Relaxed structures from a DFT study of one Zr atom on free-standing graphene with a Stone-Wales defect

They can include metastable forms and reference structures, such as a clean host or a free molecule. Learned potentials proposed many of the starting structures, and made any amorphous part.

A slab (C72Zr, net moment 2 μB), relaxed in r2SCAN+rVV10:
73
Lattice="14.7285 0 0 -7.3642 12.7552 0 0 0 14" pbc="T T F"
C 0.351 0.609 5.991
C 7.011 12.146 5.99
C 11.758 1.714 6.434
C -4.397 11.041 6.434
C 11.751 0.277 6.487
C 1.75 0.566 6.548
C -0.387 1.8 6.548
C 13 2.44 6.486
C -5.638 10.316 6.487
C 7.749 10.955 6.547
C 5.611 12.189 6.547
C -4.389 12.479 6.486
C 9.255 1.75 6.632
C 10.505 2.438 6.551
C 10.476 3.865 6.631
C -3.114 8.892 6.632
C -3.143 10.318 6.551
C -1.893 11.006 6.632
C 9.242 0.334 6.672
C 4.235 0.385 6.689
C 6.742 0.357 6.727
C -1.786 3.861 6.688
C 11.695 4.584 6.67
C -3.064 6.019 6.727
C 10.426 6.738 6.728
C -4.333 8.172 6.672
C 9.148 8.895 6.691
C -1.88 12.422 6.67
C 0.62 12.399 6.728
C 3.127 12.371 6.691
C 6.775 1.771 6.805
C 8.015 2.465 6.757
C 8.007 3.88 6.846
C 9.237 4.582 6.758
C 9.218 6.002 6.807
C -1.855 6.754 6.805
C -1.875 8.174 6.757
C -0.645 8.876 6.846
C -0.652 10.291 6.758
C 0.587 10.985 6.808
C 4.31 1.795 6.952
C 5.547 2.48 6.969
C -0.602 4.631 6.952
C 6.78 4.589 7.045
C -0.627 6.045 6.969
C 7.99 6.711 6.973
C 7.964 8.125 6.956
C 0.582 8.167 7.045
C 1.815 10.276 6.973
C 3.052 10.961 6.956
C 1.899 1.887 7.058
C 0.683 2.589 7.058
C 5.55 3.892 7.128
C 6.768 6.003 7.13
C 0.594 6.753 7.128
C 1.813 8.864 7.13
C 6.679 10.167 7.059
C 5.463 10.868 7.059
C 3.125 2.531 7.188
C 0.627 3.973 7.188
C 6.735 8.783 7.191
C 4.237 10.225 7.191
C 3.096 3.932 7.329
C 1.855 4.649 7.329
C 4.325 4.613 7.29
C 4.301 6.02 7.339
C 1.83 6.053 7.29
C 3.061 6.736 7.34
C 5.532 6.703 7.292
C 3.037 8.143 7.292
C 5.507 8.107 7.332
C 4.266 8.824 7.332
Zr 7.362 12.753 8.01

A slab (C72Zr), relaxed in r2SCAN+rVV10:
73
Lattice="14.7285 0 0 -7.3642 12.7552 0 0 0 14" pbc="T T F"
C 0.329 0.621 5.989
C 6.99 12.157 5.993
C 11.738 1.726 6.433
C -4.418 11.053 6.434
C 11.73 0.288 6.486
C 1.729 0.578 6.546
C -0.408 1.812 6.545
C 10.484 2.45 6.548
C 12.979 2.451 6.485
C -5.659 10.328 6.488
C -3.164 10.33 6.549
C -4.41 12.491 6.486
C 9.234 1.762 6.627
C 10.455 3.876 6.628
C -3.135 8.903 6.628
C -1.915 11.018 6.628
C 7.728 10.968 6.551
C 5.591 12.202 6.55
C 9.22 0.346 6.667
C 4.214 0.397 6.687
C 6.721 0.368 6.723
C -1.807 3.873 6.687
C 11.674 4.596 6.668
C -3.085 6.03 6.724
C 10.405 6.749 6.724
C -4.354 8.183 6.669
C 9.127 8.906 6.689
C -1.901 12.433 6.667
C 0.599 12.411 6.723
C 3.106 12.382 6.688
C 6.753 1.783 6.8
C 7.993 2.477 6.751
C 7.986 3.892 6.84
C 9.216 4.593 6.752
C 9.196 6.014 6.802
C -1.876 6.765 6.802
C -1.896 8.186 6.752
C -0.666 8.888 6.84
C -0.674 10.303 6.752
C 0.566 10.997 6.801
C 4.289 1.807 6.95
C 5.526 2.492 6.965
C -0.623 4.643 6.951
C 6.759 4.601 7.038
C -0.649 6.057 6.966
C 7.969 6.722 6.968
C 7.943 8.136 6.954
C 0.561 8.179 7.038
C 1.794 10.288 6.967
C 3.031 10.973 6.953
C 1.878 1.9 7.055
C 0.663 2.601 7.056
C 5.528 3.904 7.122
C 6.747 6.014 7.124
C 0.573 6.765 7.122
C 1.792 8.875 7.123
C 6.658 10.179 7.062
C 5.443 10.88 7.062
C 3.104 2.543 7.185
C 0.606 3.985 7.186
C 6.714 8.795 7.19
C 4.216 10.237 7.19
C 3.075 3.944 7.325
C 4.304 4.625 7.284
C 1.834 4.66 7.325
C 4.28 6.032 7.333
C 1.809 6.065 7.284
C 3.04 6.748 7.333
C 5.511 6.715 7.286
C 5.486 8.119 7.328
C 3.016 8.155 7.286
C 4.244 8.836 7.328
Zr 14.709 0.017 8.011

A slab (C72Zr, net moment 1 μB), relaxed in r2SCAN+rVV10:
73
Lattice="14.7285 0 0 -7.3642 12.7552 0 0 0 14" pbc="T T F"
C 1.849 0.349 5.992
C 14.104 0.349 5.991
C 4.3 0.351 5.999
C 6.752 0.355 6.002
C 9.201 0.355 6.001
C 11.653 0.351 5.999
C -0.624 1.777 5.992
C 1.849 1.778 5.991
C 4.301 1.775 5.999
C 6.752 1.771 6.001
C 9.201 1.771 6.001
C 11.653 1.775 5.999
C 0.613 2.492 5.992
C 3.081 2.489 6.001
C 5.524 2.482 6
C 7.976 2.48 6.002
C 10.429 2.483 6.001
C 12.872 2.489 6.002
C -1.848 3.901 6
C 0.613 3.914 6.002
C 3.073 3.901 5.998
C 5.524 3.899 6.001
C 7.977 3.899 6.003
C 10.43 3.899 6.002
C -0.615 4.614 5.999
C 1.84 4.614 5.999
C 4.297 4.608 6
C 6.751 4.608 6.002
C 9.202 4.608 6.003
C 11.656 4.608 6.001
C -3.07 6.026 6.002
C -0.615 6.027 6.001
C 1.84 6.027 6.001
C 4.295 6.026 6.001
C 6.75 6.023 6.002
C 9.203 6.023 6.003
C -1.844 6.734 6.002
C 0.613 6.735 6.002
C 3.069 6.734 6.001
C 5.521 6.733 6.002
C 7.976 6.73 6.003
C 10.432 6.733 6.002
C -4.295 8.148 6.002
C -1.843 8.149 6.002
C 3.067 8.149 6.002
C 5.52 8.148 6.001
C 7.976 8.147 6.002
C 0.613 8.152 6.003
C -3.069 8.856 6.002
C -0.614 8.859 6.003
C 1.839 8.859 6.003
C 4.294 8.856 6.001
C 6.749 8.855 6.001
C 9.204 8.855 6.001
C -5.525 10.268 5.999
C -3.067 10.274 6.001
C -0.613 10.274 6.003
C 1.838 10.274 6.003
C 4.292 10.274 6.001
C 6.749 10.268 5.999
C -4.291 10.981 6
C -1.841 10.983 6.002
C 0.612 10.983 6.003
C 3.065 10.983 6.002
C 5.516 10.981 5.999
C 7.976 10.968 6.002
C -6.752 12.39 5.992
C -4.283 12.393 6.002
C -1.84 12.399 6.001
C 0.612 12.402 6.002
C 3.065 12.399 6.001
C 5.508 12.393 6.001
Zr 0.612 1.064 8.009

A slab (C72Zr, net moment 2 μB), relaxed in r2SCAN+rVV10:
73
Lattice="14.7285 0 0 -7.3642 12.7552 0 0 0 14" pbc="T T F"
C 9.173 0.35 5.66
C 9.174 1.776 5.66
C 10.389 2.495 5.689
C 3.025 12.386 5.69
C 11.598 0.349 5.758
C 11.599 1.776 5.758
C 7.959 2.495 5.756
C 7.959 3.916 5.839
C 10.403 3.919 5.784
C 9.182 4.635 5.842
C 1.818 10.247 5.842
C 0.594 10.965 5.838
C 3.038 10.962 5.785
C 0.595 12.387 5.755
C 6.753 0.35 5.885
C 6.753 1.776 5.885
C 11.626 4.628 5.898
C 4.261 10.253 5.9
C 12.796 2.492 5.962
C -1.883 3.908 5.997
C 6.74 4.624 5.988
C -3.098 6.042 5.999
C 6.74 6.045 6.042
C 9.186 6.051 5.983
C 10.407 6.762 6.05
C -0.625 8.836 6.04
C 1.821 8.83 5.983
C 4.266 8.839 6
C -0.624 10.257 5.986
C 5.48 10.973 6
C 5.431 12.388 5.965
C 5.563 2.488 6.145
C 5.532 3.907 6.149
C -0.636 6.005 6.141
C -1.861 6.729 6.067
C 5.507 6.735 6.096
C 7.963 6.767 6.059
C -1.857 8.146 6.094
C 0.599 8.115 6.058
C 3.043 8.119 6.051
C 5.504 8.153 6.07
C 6.727 8.876 6.143
C -1.833 10.975 6.146
C -1.802 12.394 6.142
C -0.646 4.586 6.19
C 4.283 6.014 6.198
C 0.6 6.696 6.184
C 3.047 6.702 6.208
C -4.317 8.18 6.207
C 7.965 8.185 6.185
C -3.081 8.868 6.197
C 6.718 10.294 6.192
C 13.964 0.333 6.304
C -0.763 1.792 6.302
C 4.298 4.6 6.326
C 1.826 5.97 6.321
C 9.19 8.911 6.321
C -3.066 10.282 6.325
C 0.554 3.852 6.521
C 7.917 11.029 6.524
C 4.423 0.345 6.571
C 4.425 1.782 6.572
C 1.832 4.557 6.577
C -5.532 10.325 6.577
C 0.391 2.467 6.712
C 3.109 3.888 6.662
C -4.256 10.994 6.661
C -6.975 12.413 6.718
C 3.301 2.51 7.033
C -4.064 12.372 7.031
C 2.501 0.366 7.9
C 2.501 1.761 7.899
Zr 0.621 1.064 8.34

A slab (C72Zr, net moment 1 μB), relaxed in r2SCAN+rVV10:
73
Lattice="14.7285 0 0 -7.3642 12.7552 0 0 0 14" pbc="T T F"
Zr 3.072 1.061 5.991
C 1.83 0.349 8.006
C 4.304 0.349 8.009
C 6.755 0.351 7.988
C 9.207 0.355 7.975
C 11.656 0.355 7.974
C 14.108 0.351 7.985
C -0.621 1.775 7.985
C 1.831 1.777 8.005
C 4.304 1.778 8.008
C 6.756 1.775 7.987
C 9.207 1.771 7.974
C 11.656 1.771 7.973
C 0.598 2.489 7.987
C 3.067 2.492 8.005
C 5.537 2.489 7.99
C 7.979 2.482 7.978
C 10.432 2.48 7.971
C 12.884 2.482 7.977
C -1.844 3.898 7.975
C 0.607 3.901 7.986
C 3.067 3.914 7.988
C 5.528 3.901 7.986
C 7.979 3.899 7.974
C 10.432 3.899 7.97
C -0.618 4.608 7.978
C 1.84 4.614 7.987
C 4.295 4.613 7.986
C 6.753 4.608 7.977
C 9.206 4.607 7.97
C 11.657 4.607 7.971
C -3.07 6.023 7.971
C -0.615 6.026 7.976
C 1.841 6.027 7.98
C 4.295 6.027 7.978
C 6.75 6.026 7.973
C 9.205 6.023 7.969
C -1.842 6.732 7.974
C 0.611 6.734 7.977
C 3.068 6.735 7.976
C 5.524 6.734 7.973
C 7.977 6.732 7.971
C 10.432 6.73 7.971
C -4.297 8.147 7.975
C -1.84 8.147 7.977
C 0.613 8.149 7.975
C 5.522 8.149 7.972
C 7.975 8.147 7.973
C 3.067 8.151 7.973
C -3.07 8.855 7.98
C -0.614 8.855 7.978
C 1.841 8.859 7.974
C 4.294 8.859 7.971
C 6.749 8.856 7.973
C 9.205 8.855 7.978
C -5.524 10.268 7.986
C -3.069 10.268 7.988
C -0.612 10.274 7.981
C 1.842 10.274 7.974
C 4.293 10.274 7.971
C 6.746 10.274 7.977
C -4.297 10.967 7.989
C -1.836 10.98 7.989
C 0.614 10.983 7.978
C 3.067 10.983 7.972
C 5.52 10.983 7.974
C 7.971 10.98 7.986
C -6.766 12.393 7.988
C -4.297 12.39 8.007
C -1.828 12.393 7.991
C 0.615 12.399 7.98
C 3.067 12.401 7.973
C 5.52 12.399 7.978

A slab (C72Zr, net moment 1 μB), relaxed in r2SCAN+rVV10:
73
Lattice="14.7285 0 0 -7.3642 12.7552 0 0 0 14" pbc="T T F"
Zr 0.612 1.064 5.991
C 1.849 0.349 8.007
C 14.104 0.349 8.009
C 4.301 0.351 8.003
C 6.752 0.355 8.004
C 9.202 0.355 8.005
C 11.653 0.351 8.005
C -0.624 1.777 8.009
C 1.85 1.777 8.009
C 4.301 1.775 8.004
C 6.752 1.771 8.005
C 9.202 1.771 8.005
C 11.653 1.775 8.005
C 0.613 2.491 8.009
C 3.082 2.489 8.001
C 5.525 2.482 8.004
C 7.977 2.48 8.005
C 10.429 2.482 8.005
C 12.872 2.489 8.001
C -1.848 3.901 8.005
C 0.613 3.914 8.001
C 3.073 3.901 8.004
C 5.524 3.899 8.004
C 7.977 3.899 8.005
C 10.43 3.898 8.005
C -0.615 4.613 8.004
C 1.84 4.613 8.004
C 4.298 4.608 8.004
C 6.751 4.607 8.004
C 9.202 4.607 8.004
C 11.656 4.607 8.005
C -3.07 6.026 8.004
C -0.614 6.027 8.004
C 1.84 6.027 8.003
C 4.296 6.026 8.003
C 6.751 6.023 8.003
C 9.203 6.023 8.004
C -1.844 6.734 8.004
C 0.613 6.734 8.002
C 3.069 6.734 8.003
C 5.522 6.732 8.003
C 7.977 6.73 8.003
C 10.432 6.732 8.004
C -4.295 8.147 8.003
C -1.842 8.149 8.003
C 3.068 8.149 8.002
C 5.52 8.147 8.003
C 7.977 8.147 8.002
C 0.613 8.151 8.002
C -3.069 8.855 8.003
C -0.614 8.859 8.002
C 1.839 8.859 8.002
C 4.294 8.855 8.002
C 6.75 8.855 8.003
C 9.204 8.855 8.003
C -5.524 10.268 8.002
C -3.066 10.274 8.002
C -0.613 10.274 8.002
C 1.838 10.274 8.002
C 4.292 10.274 8.003
C 6.749 10.268 8.003
C -4.291 10.98 8.002
C -1.84 10.983 8.002
C 0.613 10.983 8.003
C 3.066 10.983 8.003
C 5.516 10.98 8.004
C 7.977 10.967 7.999
C -6.752 12.39 8.008
C -4.282 12.393 7.998
C -1.839 12.399 8.003
C 0.613 12.401 8.004
C 3.065 12.399 8.004
C 5.508 12.393 8.001

A slab (C72Zr, net moment 1 μB), relaxed in r2SCAN+rVV10:
73
Lattice="14.7285 0 0 -7.3642 12.7552 0 0 0 14" pbc="T T F"
Zr -5.524 11.691 5.991
C 1.84 0.366 8.008
C 4.309 0.363 8
C 6.752 0.356 8.002
C 9.204 0.354 8.001
C 11.656 0.356 8.002
C 14.099 0.363 7.999
C -0.621 1.775 8.003
C 1.84 1.788 8
C 4.301 1.775 8.004
C 6.751 1.773 8.002
C 9.204 1.773 8.002
C 11.657 1.773 8.002
C 0.613 2.487 8.003
C 3.067 2.487 8.004
C 5.525 2.482 8.003
C 7.978 2.481 8.002
C 10.43 2.482 8.002
C 12.883 2.482 8.002
C -1.843 3.9 8.003
C 0.613 3.901 8.003
C 3.067 3.901 8.003
C 5.523 3.9 8.003
C 7.978 3.897 8.003
C 10.431 3.897 8.003
C -0.617 4.608 8.003
C 1.84 4.609 8.002
C 4.296 4.608 8.003
C 6.749 4.606 8.004
C 9.204 4.604 8.003
C 11.659 4.606 8.003
C -3.068 6.021 8.004
C -0.615 6.023 8.002
C 1.84 6.025 8.002
C 4.295 6.023 8.003
C 6.748 6.021 8.004
C 9.204 6.021 8.004
C -1.841 6.73 8.003
C 0.614 6.733 8.002
C 3.066 6.733 8.002
C 5.521 6.73 8.003
C 7.977 6.729 8.004
C 10.431 6.729 8.004
C -4.297 8.142 8.004
C -1.839 8.148 8.002
C 0.615 8.148 8.001
C 3.066 8.148 8.001
C 5.519 8.148 8.003
C 7.977 8.142 8.005
C 9.204 8.841 8.001
C -3.064 8.855 8.003
C -0.613 8.857 8.001
C 1.84 8.857 8.001
C 4.293 8.857 8.002
C 6.743 8.854 8.004
C -5.524 10.264 8.009
C -3.055 10.267 7.999
C -0.612 10.273 8.002
C 1.84 10.275 8.001
C 4.292 10.273 8.002
C 6.735 10.267 8.001
C -4.288 10.979 8.008
C -1.836 10.98 8.003
C 0.615 10.985 8.001
C 3.065 10.985 8.001
C 5.516 10.98 8.003
C 7.967 10.978 8.01
C -6.761 12.406 8.008
C -4.287 12.407 8.009
C -1.836 12.405 8.003
C 0.615 12.4 8.002
C 3.065 12.4 8.001
C 5.516 12.404 8.002
